Relaxed structures from a DFT study of Cl substituting for W at the coincidence interface of tetragonal WSi2(110) with N-terminated TiN(111)

They can include metastable forms and reference structures, such as a clean host or a free molecule. Learned potentials proposed many of the starting structures, and made any amorphous part.

A periodic cell (ClN36Si52Ti27W25), relaxed in r2SCAN with the first 30 atoms held:
141
Lattice="9.0291 0 0 4.4596 7.8509 0 0.211 0.8546 23.8092" pbc="T T T"
Ti 1.488 0.871 19.346
Ti 7.527 0.857 19.289
Ti 6.018 3.502 19.304
Ti 9.008 3.496 19.255
Ti 4.458 6.132 19.273
Ti 7.488 6.1 19.286
Ti 10.525 6.139 19.298
Ti 4.536 0.872 19.383
Ti 3.003 3.52 19.427
N 1.38 2.684 20.333
N 7.472 7.735 20.333
N 4.603 2.68 20.39
N 3.004 5.223 20.354
N 8.992 5.24 20.44
N 4.514 7.879 20.362
N 10.48 7.886 20.368
N 7.53 2.649 20.507
N 6.009 5.255 20.503
W 7.517 4.397 21.996
Si 5.136 3.008 22.128
Si 9.947 2.996 22.067
Si 9.708 5.662 22.109
Si 7.502 7.181 22.072
Si 7.518 1.8 22.158
Si 5.261 5.669 22.156
W 2.986 4.462 22.406
W 5.163 8.274 22.364
W 9.798 8.267 22.392
Si 12.005 7.001 22.517
Si 2.984 1.752 22.559
Si 8.394 4.148 0.604
Si 6.188 0.252 0.747
W 8.435 1.552 0.729
Si 1.645 2.877 0.745
Si 6.198 2.869 0.664
W 6.156 5.461 0.729
Si 8.415 6.757 0.737
Si 1.663 0.227 0.815
W 3.943 1.556 0.801
Si 3.917 4.155 0.753
W 10.656 5.467 0.807
Si 3.904 6.788 0.788
Si 2.829 0.89 3.024
Si 7.344 0.894 2.988
Si 5.063 2.192 3.025
Si 9.562 2.188 3.002
W 2.797 3.493 3.026
W 7.309 3.497 2.999
Si 5.059 4.81 2.992
Si 9.557 4.803 3.012
Si 7.282 6.099 2.994
Si 11.788 6.101 3.014
W 5.024 7.421 3.029
W 9.536 7.427 3.022
Si 1.695 0.211 5.289
Si 6.211 0.208 5.257
W 3.949 1.529 5.284
W 8.467 1.525 5.277
Si 1.694 2.836 5.289
Si 6.211 2.839 5.271
Si 3.918 4.132 5.293
Si 8.434 4.129 5.27
W 6.178 5.443 5.271
W 10.696 5.441 5.277
Si 3.919 6.757 5.288
Si 8.433 6.762 5.264
Si 7.344 0.843 7.531
W 7.34 3.47 7.54
Si 9.607 4.806 7.537
Si 7.315 6.093 7.512
W 5.045 7.399 7.534
W 9.562 7.399 7.498
Si 2.835 0.861 7.589
Si 5.073 2.155 7.552
Si 9.611 2.158 7.559
W 2.814 3.467 7.584
Si 5.065 4.78 7.561
Si 11.827 6.084 7.583
W 8.46 1.457 9.735
Si 8.638 3.966 9.724
W 6.158 5.458 9.708
Si 8.469 6.78 9.71
W 3.99 1.46 9.818
Si 6.215 2.722 9.755
W 10.702 5.471 9.814
Si 3.937 6.764 9.849
Si 10.69 8.03 9.799
Si 3.983 4.05 9.866
Si 6.155 8.025 9.855
Si 1.721 2.751 10.066
Cl 7.644 4.67 11.47
Si 4.97 5.164 11.82
Si 8.289 1.333 12.154
W 3.01 3.552 12.169
Si 4.349 0.855 12.25
Si 10.394 6.08 12.276
N 10.237 7.777 12.969
N 4.488 2.457 13.19
N 11.829 5.404 13.233
N 7.576 2.469 13.305
N 1.512 2.676 13.328
N 5.838 5.317 13.307
N 7.552 7.951 13.292
N 13.406 7.994 13.275
N 9.172 5.355 13.387
Ti 7.514 4.35 14.237
Ti 5.983 7.113 14.224
Ti 6.013 1.817 14.393
Ti 4.419 4.34 14.383
Ti 2.967 1.783 14.466
Ti 9.178 1.865 14.498
Ti 10.504 4.367 14.457
Ti 8.922 6.973 14.504
Ti 12.038 7.006 14.456
N 7.498 0.886 15.642
N 6.006 3.506 15.56
N 8.973 3.556 15.648
N 7.449 6.124 15.576
N 4.453 6.152 15.589
N 1.519 0.865 15.657
N 4.528 0.9 15.674
N 3.01 3.525 15.679
N 10.505 6.162 15.69
Ti 7.505 2.627 16.833
Ti 8.984 5.249 16.827
Ti 6.002 5.262 16.759
Ti 7.458 7.894 16.84
Ti 1.524 2.643 16.881
Ti 4.512 2.634 16.876
Ti 2.964 5.271 16.89
Ti 4.45 7.893 16.864
Ti 10.492 7.879 16.901
N 7.476 4.384 18.044
N 5.979 6.977 18.035
N 3.02 1.768 18.107
N 6.021 1.778 18.075
N 9.024 1.773 18.058
N 4.504 4.38 18.062
N 10.508 4.387 18.075
N 8.975 6.988 18.06
N 12.002 7 18.095

A periodic cell (N36Si52Ti27W26), relaxed in r2SCAN with the first 30 atoms held:
141
Lattice="9.0291 0 0 4.4596 7.8509 0 0.211 0.8546 23.8092" pbc="T T T"
Ti 1.488 0.871 19.346
Ti 7.527 0.857 19.289
Ti 6.018 3.502 19.304
Ti 9.008 3.496 19.255
Ti 4.458 6.132 19.273
Ti 7.488 6.1 19.286
Ti 10.525 6.139 19.298
Ti 4.536 0.872 19.383
Ti 3.003 3.52 19.427
N 1.38 2.684 20.333
N 7.472 7.735 20.333
N 4.603 2.68 20.39
N 3.004 5.223 20.354
N 8.992 5.24 20.44
N 4.514 7.879 20.362
N 10.48 7.886 20.368
N 7.53 2.649 20.507
N 6.009 5.255 20.503
W 7.517 4.397 21.996
Si 5.136 3.008 22.128
Si 9.947 2.996 22.067
Si 9.708 5.662 22.109
Si 7.502 7.181 22.072
Si 7.518 1.8 22.158
Si 5.261 5.669 22.156
W 2.986 4.462 22.406
W 5.163 8.274 22.364
W 9.798 8.267 22.392
Si 12.005 7.001 22.517
Si 2.984 1.752 22.559
Si 8.37 4.177 0.615
W 8.407 1.582 0.738
Si 6.173 2.9 0.682
W 6.131 5.493 0.742
Si 8.392 6.787 0.748
Si 1.637 0.26 0.824
Si 6.163 0.28 0.757
W 3.917 1.585 0.812
Si 10.649 2.906 0.751
Si 3.892 4.184 0.763
W 10.632 5.496 0.817
Si 3.878 6.819 0.797
Si 2.784 0.944 3.041
Si 7.297 0.948 3.007
Si 5.019 2.245 3.045
Si 9.514 2.242 3.018
W 2.751 3.545 3.042
W 7.265 3.551 3.019
Si 5.015 4.865 3.009
Si 9.511 4.859 3.033
Si 7.238 6.154 3.013
Si 11.739 6.156 3.037
W 4.977 7.476 3.044
W 9.491 7.482 3.042
Si 1.63 0.29 5.308
Si 6.141 0.286 5.295
W 3.885 1.606 5.308
W 8.397 1.604 5.3
Si 1.621 2.917 5.31
Si 6.147 2.919 5.304
Si 3.85 4.212 5.306
Si 8.371 4.212 5.308
W 6.115 5.523 5.288
W 10.623 5.523 5.307
Si 3.849 6.836 5.308
Si 8.372 6.839 5.299
Si 4.979 4.881 7.546
Si 7.242 6.193 7.55
W 4.96 7.499 7.548
Si 2.753 0.973 7.603
Si 7.263 0.951 7.563
Si 4.997 2.268 7.594
Si 9.519 2.274 7.592
W 2.718 3.582 7.586
W 7.249 3.576 7.586
Si 11.723 6.19 7.609
W 9.469 7.493 7.567
Si 9.482 4.877 7.655
W 6.095 5.568 9.713
W 3.908 1.63 9.828
W 8.385 1.571 9.771
Si 6.158 2.891 9.837
Si 3.811 4.251 9.825
Si 3.854 6.861 9.844
Si 8.315 6.965 9.848
Si 10.621 8.15 9.828
W 10.599 5.56 9.884
Si 6.052 8.168 9.85
Si 1.608 2.887 10.028
Si 8.374 4.134 10.095
Si 5.201 4.812 11.738
W 7.661 5.892 12.003
Si 4.439 0.84 12.183
Si 8.327 1.331 12.165
W 3.025 3.518 12.167
Si 10.518 6.109 12.278
N 10.318 7.766 13.009
N 7.63 7.785 13.118
N 4.524 2.385 13.191
N 6.022 5.212 13.216
N 11.896 5.35 13.214
N 7.608 2.467 13.302
N 1.544 2.627 13.301
N 9.17 5.287 13.256
N 4.419 7.971 13.263
Ti 7.6 4.245 14.225
Ti 6.022 7.044 14.235
Ti 4.46 4.33 14.344
Ti 2.997 1.719 14.386
Ti 6.043 1.762 14.411
Ti 12.1 6.993 14.429
Ti 9.223 1.822 14.502
Ti 10.491 4.352 14.45
Ti 8.99 6.968 14.555
N 7.531 0.855 15.634
N 3.044 3.483 15.625
N 6.03 3.473 15.557
N 4.496 6.118 15.56
N 7.488 6.09 15.581
N 1.556 0.832 15.655
N 4.543 0.868 15.66
N 9.02 3.507 15.663
N 10.537 6.124 15.663
Ti 7.538 2.606 16.822
Ti 6.022 5.227 16.757
Ti 9.004 5.218 16.817
Ti 7.481 7.881 16.84
Ti 1.552 2.616 16.871
Ti 4.527 2.583 16.855
Ti 2.984 5.255 16.87
Ti 10.514 7.835 16.886
Ti 4.466 7.854 16.863
N 4.517 4.364 18.049
N 7.489 4.368 18.044
N 5.994 6.96 18.029
N 3.032 1.753 18.102
N 6.034 1.762 18.064
N 9.045 1.756 18.052
N 10.525 4.367 18.064
N 8.989 6.973 18.057
N 12.014 6.985 18.094

A periodic cell (ClN36Si52Ti27W25), relaxed in r2SCAN with the first 30 atoms held:
141
Lattice="9.0291 0 0 4.4596 7.8509 0 0.211 0.8546 23.8092" pbc="T T T"
Ti 1.488 0.871 19.346
Ti 7.527 0.857 19.289
Ti 6.018 3.502 19.304
Ti 9.008 3.496 19.255
Ti 4.458 6.132 19.273
Ti 7.488 6.1 19.286
Ti 10.525 6.139 19.298
Ti 4.536 0.872 19.383
Ti 3.003 3.52 19.427
N 1.38 2.684 20.333
N 7.472 7.735 20.333
N 4.603 2.68 20.39
N 3.004 5.223 20.354
N 8.992 5.24 20.44
N 4.514 7.879 20.362
N 10.48 7.886 20.368
N 7.53 2.649 20.507
N 6.009 5.255 20.503
W 7.517 4.397 21.996
Si 5.136 3.008 22.128
Si 9.947 2.996 22.067
Si 9.708 5.662 22.109
Si 7.502 7.181 22.072
Si 7.518 1.8 22.158
Si 5.261 5.669 22.156
W 2.986 4.462 22.406
W 5.163 8.274 22.364
W 9.798 8.267 22.392
Si 12.005 7.001 22.517
Si 2.984 1.752 22.559
Si 8.359 4.183 0.603
Si 6.154 0.288 0.747
W 8.395 1.59 0.724
Si 6.161 2.906 0.664
Si 10.637 2.911 0.738
W 6.12 5.5 0.727
Si 8.381 6.794 0.736
Si 1.625 0.268 0.814
W 3.907 1.593 0.803
Si 3.881 4.191 0.753
W 10.62 5.502 0.805
Si 12.896 6.828 0.786
Si 2.762 0.958 3.023
Si 7.277 0.962 2.988
Si 4.997 2.258 3.025
Si 9.493 2.255 2.998
W 2.727 3.559 3.021
W 7.242 3.564 2.994
Si 4.992 4.877 2.987
Si 9.488 4.872 3.007
Si 7.218 6.169 2.987
Si 11.719 6.171 3.013
W 4.958 7.488 3.024
W 9.472 7.494 3.023
Si 1.599 0.314 5.287
Si 6.111 0.31 5.271
W 3.847 1.633 5.284
W 8.365 1.625 5.271
Si 6.111 2.933 5.268
Si 10.617 2.933 5.282
Si 3.811 4.229 5.27
Si 8.338 4.23 5.263
W 6.086 5.545 5.256
W 10.596 5.538 5.277
Si 8.341 6.866 5.263
Si 12.847 6.859 5.28
Si 7.221 0.989 7.541
W 7.211 3.588 7.532
Si 4.951 4.902 7.454
Si 7.202 6.238 7.504
W 4.907 7.548 7.517
W 9.432 7.534 7.506
Si 2.712 0.994 7.598
Si 4.937 2.286 7.582
Si 9.468 2.295 7.582
W 2.676 3.602 7.579
Si 9.451 4.911 7.556
Si 11.684 6.238 7.568
W 6.048 5.615 9.604
Si 3.758 4.557 9.66
W 3.863 1.616 9.842
W 8.31 1.6 9.812
Si 6.115 2.95 9.768
Si 8.278 4.367 9.818
W 10.494 5.65 9.788
Si 8.285 6.929 9.795
Si 10.54 8.174 9.792
Si 10.524 2.861 9.945
Si 3.834 6.937 9.856
Si 6.032 8.16 9.877
Cl 3.719 3.518 11.462
Si 6.744 4.901 11.747
W 9.055 3.539 12.077
Si 8.044 1.061 12.177
Si 4.423 0.84 12.323
Si 10.575 6.057 12.269
N 10.397 7.77 12.948
N 7.596 2.436 13.245
N 1.512 2.662 13.329
N 6.063 5.184 13.292
N 9.192 5.307 13.252
N 11.879 5.397 13.319
N 4.397 7.938 13.29
N 7.618 7.882 13.288
N 4.588 2.291 13.389
Ti 6.062 7.047 14.219
Ti 7.629 4.297 14.282
Ti 2.921 1.82 14.378
Ti 4.52 4.329 14.361
Ti 10.596 4.341 14.441
Ti 6.078 1.773 14.484
Ti 9.125 1.768 14.505
Ti 8.991 6.916 14.522
Ti 12.113 6.949 14.474
N 1.565 0.836 15.635
N 3.059 3.485 15.644
N 6.045 3.474 15.587
N 4.527 6.1 15.561
N 7.506 6.091 15.589
N 4.569 0.838 15.693
N 7.557 0.853 15.679
N 9.033 3.512 15.654
N 10.541 6.119 15.691
Ti 6.026 5.23 16.758
Ti 1.552 2.617 16.867
Ti 4.513 2.582 16.873
Ti 7.52 2.621 16.862
Ti 2.99 5.228 16.86
Ti 9.01 5.225 16.853
Ti 4.497 7.835 16.853
Ti 7.504 7.872 16.855
Ti 10.54 7.853 16.914
N 6.005 6.962 18.04
N 9.041 1.749 18.057
N 3.028 1.75 18.108
N 6.03 1.763 18.082
N 4.523 4.362 18.056
N 7.5 4.371 18.061
N 10.53 4.365 18.074
N 8.999 6.976 18.064
N 12.025 6.974 18.101

A periodic cell (N36Si52Ti27W26), relaxed in r2SCAN with the first 30 atoms held:
141
Lattice="9.0291 0 0 4.4596 7.8509 0 0.211 0.8546 23.8092" pbc="T T T"
Ti 1.488 0.871 19.346
Ti 7.527 0.857 19.289
Ti 6.018 3.502 19.304
Ti 9.008 3.496 19.255
Ti 4.458 6.132 19.273
Ti 7.488 6.1 19.286
Ti 10.525 6.139 19.298
Ti 4.536 0.872 19.383
Ti 3.003 3.52 19.427
N 1.38 2.684 20.333
N 7.472 7.735 20.333
N 4.603 2.68 20.39
N 3.004 5.223 20.354
N 8.992 5.24 20.44
N 4.514 7.879 20.362
N 10.48 7.886 20.368
N 7.53 2.649 20.507
N 6.009 5.255 20.503
W 7.517 4.397 21.996
Si 5.136 3.008 22.128
Si 9.947 2.996 22.067
Si 9.708 5.662 22.109
Si 7.502 7.181 22.072
Si 7.518 1.8 22.158
Si 5.261 5.669 22.156
W 2.986 4.462 22.406
W 5.163 8.274 22.364
W 9.798 8.267 22.392
Si 12.005 7.001 22.517
Si 2.984 1.752 22.559
Si 8.364 4.168 0.609
W 8.4 1.574 0.735
Si 6.166 2.89 0.676
Si 10.643 2.898 0.746
W 6.125 5.483 0.737
Si 8.386 6.779 0.743
Si 1.63 0.251 0.819
Si 6.157 0.272 0.755
W 3.911 1.577 0.81
Si 3.885 4.176 0.761
W 10.625 5.488 0.811
Si 3.873 6.812 0.792
Si 2.772 0.928 3.034
Si 7.285 0.933 3
Si 5.005 2.229 3.038
Si 9.502 2.226 3.011
W 2.737 3.53 3.035
W 7.251 3.536 3.011
Si 5.001 4.849 3
Si 9.499 4.843 3.022
Si 7.225 6.139 3.003
Si 11.727 6.14 3.026
W 4.966 7.459 3.038
W 9.48 7.466 3.036
Si 1.611 0.268 5.3
Si 6.125 0.265 5.289
W 3.864 1.587 5.304
W 8.378 1.581 5.288
Si 1.605 2.89 5.301
Si 6.126 2.892 5.282
Si 3.828 4.186 5.293
Si 8.35 4.187 5.288
W 6.096 5.501 5.284
W 10.608 5.495 5.298
Si 3.829 6.815 5.299
Si 8.354 6.821 5.281
Si 4.938 4.843 7.516
Si 7.214 6.176 7.526
W 4.922 7.491 7.537
W 9.458 7.467 7.538
Si 2.73 0.934 7.601
Si 7.238 0.93 7.565
Si 4.966 2.231 7.597
Si 9.486 2.238 7.582
W 2.697 3.546 7.608
W 7.226 3.532 7.562
Si 9.484 4.857 7.584
Si 11.71 6.156 7.607
W 6.055 5.554 9.64
W 3.872 1.55 9.847
W 8.339 1.567 9.818
Si 8.284 4.283 9.788
Si 8.307 6.846 9.818
Si 10.567 8.098 9.809
Si 6.095 2.884 9.854
Si 3.864 4.24 9.876
W 10.542 5.524 9.891
Si 3.853 6.831 9.851
Si 6.022 8.073 9.866
Si 1.601 2.789 9.959
Si 6.803 4.891 11.758
W 9.132 3.579 12.026
W 2.849 3.556 12.096
Si 4.357 0.93 12.246
Si 8.111 1.108 12.179
Si 10.488 6.127 12.263
N 10.337 7.825 12.957
N 4.484 2.509 13.19
N 7.639 2.47 13.244
N 2.892 5.342 13.171
N 1.545 2.589 13.297
N 6.098 5.206 13.287
N 9.2 5.331 13.271
N 4.407 7.945 13.291
N 7.625 7.941 13.288
Ti 4.506 4.349 14.249
Ti 6.044 7.056 14.246
Ti 7.623 4.305 14.314
Ti 12.102 6.943 14.445
Ti 2.979 1.778 14.47
Ti 6.038 1.8 14.452
Ti 9.17 1.792 14.505
Ti 10.564 4.351 14.526
Ti 8.969 6.966 14.49
N 4.56 0.888 15.646
N 7.546 0.873 15.618
N 6.04 3.498 15.57
N 4.522 6.116 15.551
N 7.513 6.111 15.589
N 1.558 0.837 15.651
N 3.075 3.519 15.65
N 9.025 3.518 15.67
N 10.548 6.138 15.67
Ti 7.545 2.618 16.841
Ti 6.028 5.245 16.751
Ti 9.027 5.242 16.831
Ti 1.538 2.618 16.874
Ti 4.528 2.623 16.864
Ti 3.018 5.253 16.864
Ti 4.481 7.869 16.859
Ti 7.512 7.888 16.855
Ti 10.527 7.857 16.881
N 7.499 4.375 18.047
N 6 6.968 18.031
N 3.037 1.76 18.107
N 6.037 1.766 18.068
N 9.045 1.758 18.063
N 4.529 4.373 18.056
N 10.537 4.375 18.067
N 8.998 6.982 18.062
N 12.018 6.986 18.094

A periodic cell (ClN36Si52Ti27W25), relaxed in r2SCAN with the first 30 atoms held:
141
Lattice="9.0291 0 0 4.4596 7.8509 0 0.211 0.8546 23.8092" pbc="T T T"
Ti 1.488 0.871 19.346
Ti 7.527 0.857 19.289
Ti 6.018 3.502 19.304
Ti 9.008 3.496 19.255
Ti 4.458 6.132 19.273
Ti 7.488 6.1 19.286
Ti 10.525 6.139 19.298
Ti 4.536 0.872 19.383
Ti 3.003 3.52 19.427
N 1.38 2.684 20.333
N 7.472 7.735 20.333
N 4.603 2.68 20.39
N 3.004 5.223 20.354
N 8.992 5.24 20.44
N 4.514 7.879 20.362
N 10.48 7.886 20.368
N 7.53 2.649 20.507
N 6.009 5.255 20.503
W 7.517 4.397 21.996
Si 5.136 3.008 22.128
Si 9.947 2.996 22.067
Si 9.708 5.662 22.109
Si 7.502 7.181 22.072
Si 7.518 1.8 22.158
Si 5.261 5.669 22.156
W 2.986 4.462 22.406
W 5.163 8.274 22.364
W 9.798 8.267 22.392
Si 12.005 7.001 22.517
Si 2.984 1.752 22.559
Si 8.381 4.163 0.616
W 8.419 1.568 0.735
Si 6.186 2.885 0.682
W 6.143 5.476 0.74
Si 8.402 6.772 0.747
Si 1.649 0.243 0.821
Si 6.173 0.265 0.756
W 3.929 1.571 0.807
Si 1.634 2.893 0.753
Si 3.904 4.17 0.763
W 10.643 5.481 0.813
Si 3.89 6.803 0.793
Si 2.808 0.918 3.033
Si 7.319 0.921 3.002
Si 5.042 2.221 3.037
Si 9.537 2.217 3.014
W 2.776 3.521 3.043
W 7.289 3.52 3.017
Si 5.039 4.838 3.014
Si 9.53 4.83 3.024
Si 7.254 6.123 3.023
Si 11.761 6.127 3.029
W 4.997 7.453 3.035
W 9.509 7.452 3.038
Si 1.664 0.245 5.282
Si 6.171 0.25 5.27
W 3.92 1.572 5.296
W 8.428 1.565 5.306
Si 1.659 2.88 5.306
Si 6.172 2.886 5.299
Si 3.902 4.178 5.335
Si 8.396 4.173 5.312
W 6.149 5.484 5.295
W 10.655 5.482 5.293
Si 3.887 6.786 5.286
Si 8.39 6.789 5.308
Si 2.81 0.896 7.523
Si 7.285 0.903 7.542
Si 11.782 6.111 7.526
W 9.515 7.444 7.524
W 5 7.453 7.529
Si 5.03 2.23 7.592
Si 9.557 2.231 7.576
W 2.758 3.521 7.589
W 7.284 3.521 7.608
Si 9.536 4.834 7.612
Si 7.222 6.124 7.658
Si 5.06 4.861 7.753
Si 1.617 0.364 9.723
Si 3.811 6.881 9.726
W 3.899 1.5 9.8
W 8.404 1.546 9.763
Si 8.196 4.427 9.849
Si 8.487 6.826 9.756
Si 10.626 8.109 9.768
Si 1.65 2.849 9.904
Si 3.939 4.153 9.863
W 10.697 5.532 9.859
Si 6.183 2.821 9.969
Cl 5.716 6.565 11.123
W 9.255 3.576 11.918
Si 5.46 3.854 11.999
Si 8.167 1.188 12.136
W 2.861 3.623 12.076
Si 4.351 0.882 12.22
Si 10.461 6.119 12.235
N 10.281 7.802 12.948
N 4.603 2.535 13.077
N 7.644 2.552 13.175
N 9.113 5.288 13.163
N 11.868 5.378 13.191
N 1.533 2.599 13.296
N 5.958 4.978 13.26
N 7.604 7.976 13.28
N 13.373 7.989 13.303
Ti 7.555 4.336 14.237
Ti 6.004 7.022 14.252
Ti 4.422 4.402 14.444
Ti 12.062 6.965 14.414
Ti 2.956 1.767 14.457
Ti 6.052 1.77 14.516
Ti 9.135 1.795 14.515
Ti 10.534 4.346 14.508
Ti 8.927 6.955 14.451
N 7.466 6.098 15.548
N 1.548 0.849 15.624
N 4.536 0.889 15.627
N 7.534 0.884 15.626
N 6.016 3.487 15.6
N 8.995 3.526 15.649
N 4.488 6.139 15.566
N 3.023 3.504 15.677
N 10.506 6.143 15.652
Ti 7.528 2.637 16.845
Ti 6.019 5.243 16.761
Ti 8.977 5.248 16.806
Ti 4.458 7.87 16.834
Ti 7.499 7.876 16.826
Ti 1.54 2.633 16.866
Ti 4.496 2.624 16.878
Ti 2.978 5.26 16.87
Ti 10.502 7.868 16.866
N 5.989 6.974 18.029
N 3.024 1.755 18.106
N 6.027 1.765 18.067
N 9.033 1.756 18.058
N 4.508 4.375 18.061
N 7.489 4.38 18.052
N 10.514 4.377 18.062
N 8.989 6.982 18.056
N 12.007 6.995 18.095

A slab (ClN36Si52Ti27W25), relaxed in r2SCAN with the first 30 atoms held:
141
Lattice="9.0291 0 0 4.4596 7.8509 0 0 0 35.81" pbc="T T F"
Ti 9.008 3.496 12.332
Ti 1.488 0.871 12.423
Ti 7.527 0.857 12.367
Ti 6.018 3.502 12.382
Ti 4.458 6.132 12.35
Ti 7.488 6.1 12.364
Ti 10.525 6.139 12.375
Ti 4.536 0.872 12.461
Ti 3.003 3.52 12.505
N 0.054 0.028 13.44
N 6.02 0.035 13.446
N 10.409 2.684 13.41
N 3.004 5.223 13.431
N 7.472 7.735 13.411
N 4.603 2.68 13.467
N 8.992 5.24 13.517
N 7.53 2.649 13.585
N 6.009 5.255 13.58
Si 9.947 2.996 15.145
W 7.517 4.397 15.073
Si 7.518 1.8 15.235
Si 5.136 3.008 15.206
Si 5.261 5.669 15.233
Si 9.708 5.662 15.187
Si 7.502 7.181 15.15
W 0.703 0.423 15.442
W 5.338 0.416 15.47
W 2.986 4.462 15.484
Si 2.984 1.752 15.637
Si 12.005 7.001 15.594
N 0.004 0.006 6.504
N 3.015 0.007 6.502
N 6.024 0.007 6.507
N 1.492 2.623 6.504
N 4.501 2.624 6.509
N 7.509 2.622 6.502
N 2.978 5.239 6.507
N 5.985 5.24 6.502
N 8.997 5.241 6.5
Ti 6.004 1.746 7.249
Ti 9.016 1.747 7.241
Ti 4.48 4.364 7.25
Ti 7.492 4.364 7.228
Ti 10.502 4.364 7.243
Ti 5.968 6.983 7.24
Ti 8.979 6.983 7.241
Ti 11.988 6.98 7.249
Ti 2.996 1.747 7.25
N 1.523 0.889 8.785
N 4.514 0.888 8.792
N 7.529 0.887 8.778
N 2.999 3.493 8.793
N 6.004 3.5 8.792
N 9.021 3.5 8.787
N 4.487 6.113 8.779
N 7.495 6.121 8.787
N 10.5 6.115 8.782
Ti 0.012 0.014 9.907
Ti 3.028 0.014 9.899
Ti 6.038 0.016 9.918
Ti 1.509 2.629 9.9
Ti 4.508 2.627 9.926
Ti 7.519 2.621 9.881
Ti 2.988 5.245 9.919
Ti 5.989 5.25 9.879
Ti 9.017 5.254 9.875
N 6.025 1.76 11.137
N 9.026 1.759 11.118
N 4.502 4.373 11.138
N 7.501 4.371 11.124
N 10.514 4.376 11.126
N 5.984 6.986 11.118
N 8.995 6.986 11.127
N 3.016 1.759 11.155
N 12.002 6.991 11.154
Si 8.592 5.019 17.494
Si 6.385 1.122 17.64
W 8.628 2.422 17.617
Si 6.394 3.74 17.562
Si 10.868 3.748 17.636
Si 4.115 5.027 17.646
W 6.353 6.334 17.62
Si 8.613 7.627 17.633
Si 1.859 1.101 17.708
W 4.139 2.427 17.691
W 10.854 6.337 17.698
Si 13.128 7.659 17.679
W 0.748 0.455 19.922
W 5.262 0.46 19.922
Si 3.013 1.774 19.919
Si 7.525 1.777 19.891
Si 5.25 3.075 19.919
Si 9.743 3.073 19.896
W 2.98 4.377 19.922
W 7.494 4.382 19.894
Si 5.245 5.695 19.888
Si 9.739 5.688 19.908
Si 7.469 6.986 19.895
Si 11.971 6.988 19.909
Si 1.869 1.113 22.18
Si 6.384 1.108 22.189
W 4.128 2.419 22.182
W 8.633 2.426 22.179
Si 6.38 3.734 22.162
Si 10.889 3.73 22.18
Si 4.095 5.033 22.179
Si 8.607 5.031 22.177
W 6.355 6.343 22.173
W 10.861 6.348 22.174
Si 8.607 7.66 22.178
Si 13.114 7.655 22.182
W 0.739 0.465 24.413
W 2.978 4.38 24.431
W 7.494 4.373 24.449
Si 5.213 5.688 24.438
Si 9.766 5.701 24.44
Si 7.467 7.008 24.444
W 5.27 0.457 24.466
Si 2.995 1.769 24.458
Si 7.517 1.779 24.469
Si 5.248 3.068 24.461
Si 9.773 3.073 24.484
Si 11.992 6.995 24.47
W 4.153 2.41 26.623
Si 8.567 5.13 26.58
W 6.308 6.386 26.608
Si 6.502 1.028 26.725
Si 1.833 1.112 26.718
W 8.684 2.428 26.678
Si 4.05 5.056 26.732
W 10.837 6.322 26.681
Si 13.167 7.681 26.738
Si 6.252 3.816 26.779
Si 8.51 7.744 26.776
Si 11.023 3.627 26.894
Si 5.257 1.646 28.729
Si 7.402 3.033 28.734
W 9.633 4.43 28.712
Si 7.443 5.595 28.671
Si 9.714 7.044 28.791
Cl 10.309 3.99 30.846
